Relaxed structures: P4/mmm TiAl(101) on I4/mmm KAgO(101)

4 cells of TiAl(101) on 1 of KAgO(101), with [12-1] along [1-1-1]; the film is strained by −0.5% and −1.0% in the plane and +0.4% along its normal. The learned potential PET-MAD placed the film on the substrate, for up to three pairs of terminations. DFT then relaxed up to 6 Å on each side of the interface, with the rest of the substrate held and the rest of the film rigid, and the same atoms of each slab alone.

The interface (16 Ag, 20 Al, 16 K, 16 O and 20 Ti atoms), relaxed in r2SCAN+rVV10:
88
Lattice="7.4203 0 0 0.9846 7.3546 0 0 0 43.2" pbc="T T F"
K 4.741 2.208 6.635
O 5.081 4.41 7.599
K 1.494 1.378 8.234
Ag 5.001 6.348 8.171
Ag 6.958 4.114 8.301
O 4.003 0.964 8.803
O 1.416 3.82 9.034
Ag 5.897 0.684 9.587
Ag 1.417 5.769 9.664
K 3.861 3.48 9.789
O 0.369 0.362 10.329
K 2.867 0.197 11.284
K 0.546 2.823 11.344
O 3.017 2.64 12.268
K 7.969 6.973 12.819
Ag 4.923 2.365 12.962
Ag 2.998 4.565 12.962
O 6.829 2.129 13.669
O 3.017 6.486 13.669
Ag 6.848 4.05 14.377
Ag 4.923 6.25 14.377
K 1.877 1.642 14.519
O 6.829 5.976 15.07
K 6 1.09 16.034
K 1.877 5.802 16.034
O 1.048 0.917 16.998
K 6 5.25 17.55
Ag 2.954 0.642 17.692
Ag 1.029 2.842 17.692
O 4.86 0.406 18.399
O 1.048 4.763 18.399
Ag 4.879 2.327 19.107
Ag 2.954 4.527 19.107
K 8.312 7.274 19.249
O 4.855 4.249 19.823
K 7.349 4.063 20.748
K 4.978 6.746 20.753
O 7.414 6.518 21.673
Ag 6.476 1.102 22.34
K 4.241 3.701 22.345
Ag 1.916 6.265 22.344
O 6.674 2.987 23.042
O 3.803 6.183 23.064
K 1.883 1.579 23.883
K 6.399 5.665 23.996
Ag 6.376 2.463 25.095
Ag 3.074 5.829 25.081
O 3.03 1.685 26.158
Al 7.247 1.002 27.137
Al 1.963 2.934 27.135
Ti 4.61 2.01 27.195
Al 4.149 4.767 27.188
Ti 2.501 0.172 27.258
Ti 1.437 5.628 27.344
Al 6.201 6.565 27.309
Ti 6.789 3.816 27.399
Al 4.131 0.447 29.524
Ti 1.438 1.377 29.501
Ti 3.565 3.223 29.494
Al 6.218 2.258 29.559
Al 0.924 4.123 29.599
Ti 5.678 5.027 29.61
Al 3.033 5.961 29.564
Ti 7.792 6.873 29.593
Ti 5.757 0.704 31.867
Al 3.098 1.623 31.867
Ti 0.438 2.543 31.867
Al 5.199 3.462 31.867
Ti 2.539 4.381 31.867
Al 7.3 5.301 31.867
Ti 4.641 6.22 31.867
Al 1.981 7.139 31.867
Ti 2.611 0.062 34.161
Al 7.372 0.983 34.188
Ti 4.712 1.901 34.161
Al 2.053 2.822 34.188
Ti 6.813 3.74 34.161
Al 4.154 4.66 34.188
Ti 1.494 5.579 34.161
Al 6.255 6.499 34.188
Ti 1.563 1.259 36.449
Ti 3.664 3.097 36.449
Ti 5.765 4.936 36.449
Ti 7.866 6.775 36.449
Al 4.234 0.328 36.577
Al 6.335 2.166 36.577
Al 1.016 4.005 36.577
Al 3.117 5.844 36.577

The strained slab of P4/mmm TiAl(101) alone (20 Al and 20 Ti atoms), relaxed in r2SCAN+rVV10:
40
Lattice="7.4203 0 0 0.9846 7.3546 0 0 0 23.04" pbc="T T F"
Al 7.255 1.123 6.821
Al 1.936 2.961 6.821
Al 4.037 4.8 6.82
Al 6.138 6.639 6.821
Ti 2.509 0.186 6.979
Ti 4.611 2.026 6.979
Ti 6.711 3.864 6.978
Ti 1.392 5.702 6.978
Al 4.136 0.447 9.205
Ti 1.471 1.373 9.219
Al 6.238 2.286 9.205
Ti 3.572 3.212 9.219
Al 0.919 4.125 9.205
Ti 5.673 5.051 9.219
Al 3.02 5.963 9.205
Ti 7.774 6.89 9.219
Ti 5.752 0.723 11.516
Al 3.092 1.642 11.516
Ti 0.433 2.561 11.516
Al 5.193 3.48 11.516
Ti 2.534 4.4 11.516
Al 7.295 5.319 11.516
Ti 4.635 6.238 11.516
Al 1.976 7.158 11.516
Ti 2.605 0.081 13.811
Al 7.367 1.002 13.837
Ti 4.706 1.919 13.811
Al 2.047 2.84 13.837
Ti 6.807 3.758 13.811
Al 4.149 4.679 13.837
Ti 1.488 5.597 13.811
Al 6.25 6.518 13.837
Ti 1.557 1.277 16.099
Ti 3.658 3.116 16.099
Ti 5.76 4.954 16.099
Ti 7.861 6.793 16.099
Al 4.229 0.346 16.226
Al 6.33 2.185 16.226
Al 1.011 4.023 16.226
Al 3.112 5.862 16.226
